Relaxed structures: amorphous Nb70Ge17Ti13 oxide

A learned potential made each cell by melting and quenching, and DFT then relaxed it at 0 K.

A cell of the glass, with its volume free (Ge5Nb20O68Ti4), relaxed in r2SCAN+rVV10:
97
Lattice="11.4461 0 0 0 11.4461 0 0 0 11.4461" pbc="T T T"
O 8.24 4.33 0.103
O 4.508 5.793 0.072
O 7.981 6.998 0.214
O 5.378 3.258 0.365
O 2.076 6.867 0.507
O 9.629 9.113 0.743
Nb 4.034 7.46 0.763
Nb 7.582 8.797 0.832
Ge 1.608 5.225 0.913
O 5.716 8.325 1.024
O 0.487 11.109 1.23
Ti 5.669 1.725 1.26
O 4.553 0.203 1.361
Nb 7.932 5.599 1.519
Nb 2.788 11.165 1.474
O 2.851 4.146 1.659
O 2.993 9.216 1.671
O 0.17 5.287 1.841
O 11.068 2.724 2.056
O 6.284 5.076 2.193
O 2.091 1.378 2.338
O 7.234 1.597 2.264
O 7.617 10.022 2.313
Nb 11.35 1.012 2.553
O 9.658 0.28 2.683
O 4.71 2.355 2.72
O 3.634 7.069 2.672
O 7.938 7.33 2.685
O 9.155 4.964 2.777
Nb 7.777 0.182 3.3
Nb 3.123 3.042 3.345
Nb 10.897 4.347 3.417
Nb 2.897 8.578 3.564
O 2.602 10.596 3.623
Ge 5.785 4.915 3.901
O 1.391 3.898 4.029
O 4.129 4.492 4.112
O 6.051 11.198 4.123
O 1.234 8.182 4.223
O 0.302 0.77 4.404
O 6.159 6.498 4.515
O 10.232 2.955 4.568
Nb 7.895 7.372 4.586
O 6.923 3.805 4.668
O 9.749 7.835 4.748
O 4.341 8.84 4.749
O 11.17 5.615 4.767
O 3.033 1.861 4.899
Ti 2.021 0.356 4.965
O 8.516 0.612 5.02
Ge 5.672 9.884 5.189
O 7.176 8.954 5.269
Nb 11.364 7.651 5.744
Ti 9.695 1.702 5.82
Ti 1.388 4.879 5.777
O 8.294 5.911 5.876
O 1.581 6.595 6.185
O 2.994 4.214 6.424
Nb 7.489 4.335 6.452
O 11.343 9.33 6.512
O 1.817 11.208 6.591
O 5.196 10.44 6.745
O 8.633 2.841 6.759
O 5.695 4.555 6.875
O 10.606 0.648 7.04
O 5.533 1.894 7.13
O 0.41 4.307 7.212
O 10.628 6.828 7.342
Nb 4.234 3.348 7.448
Ge 5.668 0.284 7.807
Nb 0.236 10.765 7.853
O 3.054 2.046 8.15
Ge 11.442 5.613 8.31
O 7.307 0.039 8.396
O 7.745 4.684 8.509
O 1.641 9.308 8.592
O 4.54 0.014 9.121
O 1.084 0.509 9.125
O 1.281 6.46 9.139
O 4.357 4.126 9.187
O 10.56 10.198 9.327
O 10.458 4.813 9.536
Nb 2.884 0.805 9.615
O 8.726 2.149 9.598
Nb 8.797 3.963 9.785
Nb 1.864 8.093 9.906
Nb 7.949 0.358 10.175
O 3.652 8.282 10.496
O 1.958 4.452 10.805
O 7.491 9.929 10.828
O 3.231 2.107 10.874
Nb 3.844 4.021 10.978
O 0.605 8.809 11.05
O 6.606 1.063 11.103
O 2.571 10.947 11.097
O 9.538 0.258 11.224
Nb 10.76 10.202 11.319

A cell of the glass, with its volume free (Ge5Nb22O73Ti4), relaxed in r2SCAN+rVV10:
104
Lattice="11.2592 0 0 0 11.2592 0 0 0 11.2592" pbc="T T T"
O 8.175 6.572 0.249
O 9.654 11.187 0.255
O 10.466 5.324 0.579
O 9.91 8.546 0.698
Nb 1.677 2.361 0.944
Nb 11.045 10.006 1.15
Nb 5.178 6.849 1.267
O 1.802 4.631 1.386
O 0.794 0.67 1.509
O 4.865 0.697 1.603
O 5.091 8.801 1.648
O 4.842 4.938 1.712
Nb 8.538 7.632 1.73
O 1.075 8.729 1.691
O 3.273 2.75 1.905
O 7.694 9.318 1.897
O 3.275 6.855 2.05
Nb 0.043 4.966 2.133
O 0.195 2.871 2.17
O 6.786 7.001 2.437
Nb 3.292 4.864 2.731
O 9.713 6.562 2.787
O 10.535 10.507 2.886
Nb 4.961 1.948 3.003
Ti 2.184 8.084 2.958
O 3.023 9.772 3.005
Ti 11.086 1.096 3.193
O 0.92 6.398 3.211
Nb 6.19 9.085 3.156
O 9.276 1.466 3.327
O 6.723 2.008 3.385
O 4.444 3.647 3.884
O 10.542 4.468 3.874
O 5.687 10.577 4.07
O 1.31 0.562 4.168
O 1.959 3.884 4.182
Ge 2.841 11.011 4.2
O 3.97 1.115 4.337
O 7.982 9.028 4.315
O 3.574 5.845 4.42
O 5.211 7.965 4.443
Nb 10.466 6.418 4.661
Nb 8.229 1.849 4.846
O 2.036 8.276 4.841
O 10.758 8.284 4.847
O 8.085 3.689 4.868
Ge 0.489 3.748 5.227
O 8.679 6.369 5.202
O 10.942 2.19 5.261
O 5.872 5.25 5.415
Nb 9.372 9.5 5.352
O 9.478 0.14 5.598
O 6.783 0.994 5.725
Nb 3.474 4.128 5.658
Ge 7.553 5.123 5.756
O 3.338 10.406 5.793
Nb 4.814 6.9 5.941
O 0.062 5.356 5.97
Ti 5.496 10.984 6.009
O 4.547 2.871 6.465
Nb 1.856 9.146 6.477
O 0.456 10.426 6.521
O 1.789 3.436 6.581
O 6.448 9.756 6.732
O 8.868 2.084 6.862
O 3.656 5.524 6.869
O 6.389 7.134 6.943
O 8.912 8.81 6.944
Nb 10.708 0.928 7.132
O 3.831 8.166 7.118
O 8.24 4.815 7.318
O 1.112 7.678 7.424
O 4.886 0.499 7.692
O 10.83 2.802 8.025
Nb 7.284 8.453 8.129
Nb 4.969 2.23 8.282
O 6.628 3.105 8.287
Nb 8.573 3.245 8.331
O 2.533 9.86 8.291
O 1.251 1.043 8.374
O 9.86 0.208 8.498
Nb 1.376 3.301 8.648
O 3.206 2.914 8.776
O 1.409 5.145 8.815
Ge 3.899 8.759 8.922
Ge 1.408 6.896 8.957
O 8.394 7.1 8.961
O 5.644 8.652 9.068
O 8.058 9.807 9.223
O 9.458 4.54 9.536
O 2.863 7.518 9.708
Nb 2.032 11.151 9.704
O 8.374 1.943 9.771
O 11.179 7.141 9.849
O 5.112 1.725 10.146
Nb 8.424 0.111 10.2
Nb 9.545 6.24 10.189
O 3.848 10.193 10.216
O 1.027 2.973 10.549
O 0.747 10.265 10.591
O 5.391 6.728 10.838
O 6.744 11.135 11.038
Ti 4.971 0.238 11.108
O 2.71 1.019 11.066

A cell of the glass, with its volume free (Ge5Nb20O68Ti4), relaxed in r2SCAN+rVV10:
97
Lattice="11.4605 0 0 0 11.4605 0 0 0 11.4605" pbc="T T T"
Nb 7.326 3.539 0.342
O 7.083 7.125 0.344
O 2.855 9.665 0.312
O 9.755 8.835 0.548
O 2.617 6.018 0.959
O 0.527 8.57 1.794
O 7.308 4.392 1.92
O 5.174 5.925 2.023
Nb 2.239 9.217 1.981
Nb 6.967 6.503 2.319
O 9.013 6.825 2.281
Nb 10.015 8.323 2.488
O 3.394 7.939 2.614
Nb 3.363 5.913 2.702
O 6.62 8.256 2.791
O 2.119 10.69 3.171
O 8.886 9.545 3.298
O 3.409 3.964 3.35
O 1.754 6.13 3.704
O 11.004 7.762 4.009
O 7.114 5.981 4.142
O 3.812 1.076 4.398
Nb 7.209 9.312 4.403
O 4.358 6.316 4.567
O 1.456 1.854 4.689
Nb 3.475 2.864 4.848
Nb 2.068 0.188 4.851
O 5.255 9.048 4.9
Nb 0.87 7.028 5.15
O 2.389 8.374 5.176
O 5.222 3.771 5.343
O 7.348 10.954 5.3
Ti 5.921 5.585 5.416
O 7.841 8.199 5.608
O 0.575 10.677 5.695
O 0.05 5.398 5.779
Nb 4.12 7.941 5.822
O 2.448 3.701 6.196
O 7.315 4.396 6.427
O 10.173 3.262 6.645
O 11.424 8.07 6.551
O 2.717 0.16 6.728
O 9.734 0.792 6.662
O 4.568 1.927 6.745
O 2.213 6.353 6.683
O 5.501 6.737 6.714
Ge 6.056 2.991 6.824
O 7.247 1.716 6.922
O 9.198 6.608 6.855
O 9.455 9.826 6.949
Nb 8.107 0.025 7.051
Nb 9.129 4.772 7.113
Nb 1.264 4.827 7.182
Nb 11.458 9.766 7.227
Ti 8.584 8.208 7.531
O 4.231 8.969 7.457
Ti 10.785 1.913 7.742
O 7.157 9.536 7.677
Nb 3.771 0.762 8.129
O 0.966 2.781 8.189
O 10.984 5.1 8.298
O 1.412 9.304 8.345
O 5.438 11.335 8.348
O 5.635 3.704 8.388
Ge 5.567 9.568 8.41
O 11.381 0.114 8.505
O 8.603 4.483 8.826
O 7.582 7.195 8.875
O 10.016 8.583 8.94
O 8.223 0.106 8.99
O 2.103 5.056 8.952
O 3.514 2.344 9.238
O 9.914 2.291 9.318
O 3.056 10.987 9.439
Ti 1.742 3.017 9.939
O 3.086 7.872 9.891
O 5.619 8.702 9.928
Ge 2.323 9.472 9.962
Nb 4.795 3.865 10.067
Nb 10.188 4.693 10.079
O 4.551 5.903 10.085
Nb 6.331 6.928 10.187
Ge 0.189 0.104 10.259
Ge 8.9 1.091 10.25
Nb 2.507 6.17 10.5
O 6.649 4.824 10.562
O 0.838 7.098 10.628
Nb 10.694 8.139 10.596
O 0.611 9.875 10.648
O 1.263 1.409 10.679
O 0.387 4.102 10.7
O 9.833 6.422 10.679
O 3.03 4.058 10.926
O 10.143 0.218 11.128
O 7.765 1.649 11.407
O 5.465 2.806 11.394
O 9.156 3.858 11.42

A cell of the glass, with its volume free (Ge5Nb22O73Ti4), relaxed in r2SCAN+rVV10:
104
Lattice="11.5196 0 0 0 11.5196 0 0 0 11.5196" pbc="T T T"
O 9.439 0.224 0.104
O 8.534 2.883 0.412
O 0.625 5.497 0.35
O 3.359 9.776 0.395
O 11.054 3.147 0.533
O 0.836 8.06 0.609
Nb 7.895 10.704 0.567
O 6.923 0.916 0.815
Nb 10.337 5.165 0.927
O 5.759 3.165 1.027
O 4.953 7.073 1.041
O 6.123 9.907 1.069
O 4.355 0.633 1.316
O 1.778 1.629 1.716
O 10.407 6.818 1.797
Nb 4.456 10.339 1.754
Ge 0.274 2.475 1.963
Nb 5.739 1.705 2.263
Nb 0.171 8.232 2.375
O 8.525 10.657 2.367
O 10.56 1.299 2.458
O 9.436 4.373 2.505
O 6.772 5.754 2.582
O 11.134 10.025 2.63
Nb 5.551 7.258 2.814
O 0.515 3.75 3.14
O 1.871 8.373 3.084
Ge 2.743 1.288 3.159
O 4.363 8.898 3.152
O 3.029 11.056 3.212
O 4.213 2.208 3.347
O 7.08 2.562 3.344
Nb 7.758 4.311 3.258
O 6.019 11.382 3.258
O 6.928 8.426 3.414
Nb 10.066 11.357 3.495
O 4.573 6.269 4.082
Nb 7.278 10.214 4.135
O 11.178 7.592 4.183
O 1.721 1.778 4.513
Nb 2.685 9.484 4.507
O 8.478 0.419 4.575
O 9.206 9.566 4.638
O 10.912 0.608 5.028
Nb 0.932 3.776 5.047
O 7.906 4.654 4.997
O 2.321 4.916 5.227
O 1.403 10.569 5.242
Ti 10.045 8.102 5.431
O 10.926 4.668 5.619
O 2.504 7.779 5.59
O 4.023 10.004 5.688
O 6.532 10.042 5.728
Nb 3.702 6.421 5.821
O 9.18 6.659 6.035
Ti 9.364 1.056 6.229
Nb 1.139 0.756 6.333
O 5.052 7.587 6.428
O 9.139 2.796 6.458
O 0.829 2.612 6.604
Nb 9.177 4.804 6.608
O 3.132 1.172 6.789
O 10.822 8.632 7.025
Nb 5.162 9.422 7.136
O 8.195 0.196 7.3
O 10.849 0.536 7.409
O 3.731 5.467 7.453
O 5.91 1.924 7.558
O 7.432 5.267 7.584
O 1.522 11.264 7.9
O 6.857 8.918 7.999
O 5.424 11.125 8.056
Nb 4.217 1.422 8.253
O 3.628 9.148 8.282
O 9.717 4.93 8.405
Ge 10.289 8.328 8.648
Nb 7.042 0.742 8.698
O 3.521 3.06 8.893
Ge 3.407 4.793 9.034
O 8.773 7.55 9.072
Nb 0.019 11.242 9.094
Nb 8.005 5.507 9.325
O 10.131 9.966 9.292
O 1.844 5.324 9.549
O 0.002 7.408 9.457
O 8.44 1.707 9.639
O 3.535 0.114 9.653
Nb 7.207 8.725 9.808
O 5.784 1.602 9.995
O 7.114 4.101 10.047
Nb 3.128 9.873 9.977
O 1.274 9.975 10.021
O 7.214 10.74 10.017
O 11.372 1.227 10.082
O 4.565 5.371 10.217
O 6.708 6.811 10.243
O 5.278 8.724 10.269
O 3.04 7.567 10.518
Nb 1.267 6.803 10.667
Ge 4.837 7.027 10.78
Ti 9.726 1.879 11.021
O 9.297 5.491 11.028
Ti 6.823 2.614 11.16
O 8.341 8.991 11.399

A cell of the glass, with its volume free (Ge5Nb20O68Ti4), relaxed in r2SCAN+rVV10:
97
Lattice="11.3897 0 0 0 11.3897 0 0 0 11.3897" pbc="T T T"
Ge 9.129 10.6 0.091
O 5.258 0.231 0.177
O 9.942 2.384 0.436
O 7.409 10.431 0.416
O 0.972 3.488 0.487
Nb 10.439 4.415 0.651
O 3.419 1.603 0.918
O 10.815 7.984 0.971
O 10.323 11.009 1.257
O 9.492 5.643 1.519
Nb 6.58 0.806 1.62
O 2.873 4.47 1.732
Nb 2.243 2.505 1.924
O 8.328 1.023 2.043
Ti 10.309 1.307 2.025
O 0.802 1.368 2.061
O 0.56 5.863 2.159
O 10.519 3.478 2.535
O 5.997 2.33 2.598
Nb 10.554 7.246 2.735
Ge 2.181 5.721 2.762
O 8.808 8.032 2.829
O 5.87 11.077 2.905
O 2.863 7.281 3.159
O 3.233 9.921 3.6
O 2.832 2.434 3.727
O 0.383 8.266 3.736
O 6.063 8.703 3.727
O 10.149 1.176 3.846
O 8.019 4.045 3.785
Ge 9.776 4.291 3.915
O 5.101 4.242 3.996
O 10.123 5.962 4.134
Ge 7.779 8.651 4.07
Nb 6.633 2.953 4.278
O 8.534 10.243 4.345
O 2.227 4.988 4.39
Nb 4.956 10.129 4.406
Nb 2.188 8.518 4.531
O 4.44 0.596 4.992
O 1.161 0.774 5.01
O 7.361 1.418 5.027
Nb 3.831 4.555 5.254
O 10.182 3.434 5.375
Nb 2.867 1.453 5.465
Nb 10.855 1.61 5.49
O 7.807 7.798 5.588
O 3.97 8.965 5.676
Ti 8.042 11.171 5.775
O 2.244 7.261 5.913
O 1.305 9.705 6.012
O 6.444 10.283 5.971
O 6.154 3.492 6.2
O 4.517 5.949 6.228
O 3.403 3.082 6.337
O 9.663 0.712 6.519
O 0.718 2.612 6.754
Ti 3.827 7.512 6.984
O 2.811 0.44 7.13
O 8.732 9.891 7.24
Nb 7.315 8.401 7.34
O 5.513 8.073 7.564
Nb 1.791 10.377 7.62
Nb 6.414 3.287 8.043
O 9.92 4.925 7.996
O 8.1 6.94 8.049
Nb 11.372 3.687 8.103
O 2.896 9.005 8.304
O 7.926 2.291 8.412
O 0.153 10.881 8.398
O 3.413 6.59 8.607
O 10.736 8.304 8.592
Ti 10.005 9.914 8.635
O 5.034 2.471 8.89
O 6.996 4.823 8.933
O 1.453 4.445 8.99
Ge 8.652 5.541 9.101
O 10.686 2.467 9.183
O 7.212 9.375 9.223
O 5.178 11.303 9.164
O 2.665 0.53 9.813
O 9.201 0.288 10.029
Nb 3.103 7.774 9.99
Nb 8.77 2.186 10.228
Nb 4.084 1.356 10.336
O 9.189 6.726 10.286
O 1.334 8.196 10.35
Nb 5.931 10.121 10.305
O 3.397 3.338 10.539
O 9.093 4.207 10.456
Nb 10.845 7.576 10.532
O 9.787 9.329 10.487
O 4.587 8.802 10.633
Nb 2.132 4.6 10.797
O 0.13 5.673 10.885
O 7.259 1.959 11.191
O 2.982 6.263 11.172

A cell of the glass, with its volume free (Ge5Nb22O71Ti3), relaxed in r2SCAN+rVV10:
101
Lattice="11.1912 0 0 0 11.1912 0 0 0 11.1912" pbc="T T T"
O 3.993 7.852 0.107
Nb 10.04 8.864 0.105
O 2.732 2.286 0.317
O 7.478 0.717 0.478
O 6.043 9.615 0.502
Nb 5.618 0.254 0.634
O 0.17 7.696 0.593
Nb 9.338 1.034 0.691
O 0.548 4.344 0.704
Ge 3.172 6.435 0.653
O 9.6 5.756 0.762
O 0.152 1.402 1.164
Nb 5.968 4.335 1.221
O 4.281 5.172 1.174
O 6.825 6.251 1.21
O 8.478 8.158 1.21
O 9.772 10.459 1.19
Ge 0.113 5.998 1.327
Nb 1.257 2.77 1.449
O 5.379 2.5 1.633
O 9.072 2.435 1.849
O 1.899 6.332 1.858
O 4.6 0.263 2.21
O 7.267 4.153 2.55
Nb 7.183 7.888 2.605
Ge 4.388 1.899 3.003
O 2.6 2.103 3.001
O 0.763 3.622 3.133
O 11.009 6.51 3.061
O 5.381 7.491 3.218
O 7.091 9.647 3.174
O 7.29 1.016 3.375
Ti 8.035 2.69 3.424
O 2.664 8.27 3.358
O 4.351 3.666 3.792
Nb 1.336 7.01 4.038
O 8.138 7.367 4.118
Ge 4.2 8.396 4.158
Nb 2.121 3.615 4.423
O 2.425 5.481 4.362
O 4.881 9.943 4.498
O 5.095 1.324 4.599
O 9.459 2.516 4.586
Nb 6.575 10.907 4.626
O 6.977 3.402 4.947
O 10.77 0.237 5.119
O 0.841 8.829 5.157
Nb 5.286 3.623 5.518
O 2.522 11.156 5.534
O 0.718 3.411 5.663
O 0.524 6.563 5.731
O 3.733 7.693 5.74
O 7.535 9.533 5.745
Ge 0.926 10.508 5.71
O 3.217 2.615 5.772
O 7.814 0.821 5.893
O 5.059 5.348 6.046
Nb 8.076 7.673 6.047
Nb 9.598 1.443 6.089
O 8.346 5.788 6.322
Nb 3.978 0.882 6.382
O 5.637 11.079 6.627
Nb 0.298 7.93 7.038
O 5.195 2.45 7.108
O 6.468 7.481 7.05
O 9.534 8.084 7.116
O 9.459 3.066 7.248
Nb 4.687 7 7.233
O 0.124 1.524 7.412
O 2.008 4.809 7.354
O 0.583 9.999 7.383
Nb 0.347 3.662 7.542
Ti 8.675 4.732 7.729
O 9.225 11.174 7.744
Ti 7.274 11 7.75
O 10.552 5.182 7.922
O 6.901 4.099 8.003
O 3.424 0.736 8.118
O 1.321 7.414 8.32
O 4.301 5.672 8.53
O 4.315 8.404 8.464
O 7.113 1.424 8.61
Nb 10.908 0.231 8.849
Nb 5.952 2.841 8.952
Nb 2.753 4.622 9.038
O 6.574 9.919 8.986
O 1.237 3.326 9.185
O 3.928 3.106 9.276
O 8.45 5.32 9.484
O 1.384 0.571 9.728
O 10.737 9.79 9.823
Nb 3.175 1.138 10.031
O 6.448 7.294 10.03
O 9.084 7.847 10.018
O 9.872 1.303 10.067
Nb 5.328 8.671 10.101
O 5.266 1.456 10.354
O 2.316 5.76 10.456
O 6.446 3.874 10.691
O 3.888 10.763 10.753
Nb 8.188 6.424 10.921
